Relaxed surfaces of TaCRe (P4/nmm)

Miller indices refer to the conventional cell with roughly a = 3.1 Å, c = 7.8 Å. A slab's termination, or an adsorbate's site, needn't be the most stable one. Unless it was free, the lattice is the bulk crystal's, which may come from another functional.

A (001) slab (4 C, 4 Re and 4 Ta atoms), relaxed in r2SCAN:
12
Lattice="3.0796 0 0 0 3.0796 0 0 0 28.486" pbc="T T F"
C 2.31 2.31 7.407
Ta 0.77 0.77 7.723
Re 2.31 2.31 9.563
Re 0.77 0.77 11.098
Ta 2.31 2.31 13.034
C 0.77 0.77 13.211
C 2.31 2.31 15.275
Ta 0.77 0.77 15.452
Re 2.31 2.31 17.388
Re 0.77 0.77 18.923
Ta 2.31 2.31 20.763
C 0.77 0.77 21.079

A (110) slab (10 C, 10 Re and 10 Ta atoms), relaxed in r2SCAN:
30
Lattice="4.3552 0 0 0 7.8261 0 0 0 23.6103" pbc="T T F"
C 0 1.142 7.26
C 2.178 6.684 7.26
Ta 2.178 1.03 7.486
Ta 0 6.796 7.486
Re 0 3.219 7.645
Re 2.178 4.607 7.645
C 2.178 1.035 9.568
Ta 0 1.196 9.624
Ta 2.178 6.63 9.624
C 0 6.791 9.568
Re 2.178 3.152 9.715
Re 0 4.674 9.715
C 0 1.027 11.805
Ta 2.178 1.154 11.805
Re 0 3.129 11.805
Re 2.178 4.697 11.805
Ta 0 6.672 11.805
C 2.178 6.799 11.805
Re 2.178 3.152 13.895
Re 0 4.674 13.895
C 2.178 1.035 14.042
Ta 0 1.196 13.987
Ta 2.178 6.63 13.987
C 0 6.791 14.042
Re 0 3.219 15.965
Re 2.178 4.607 15.965
Ta 2.178 1.03 16.125
Ta 0 6.796 16.125
C 0 1.142 16.35
C 2.178 6.684 16.35
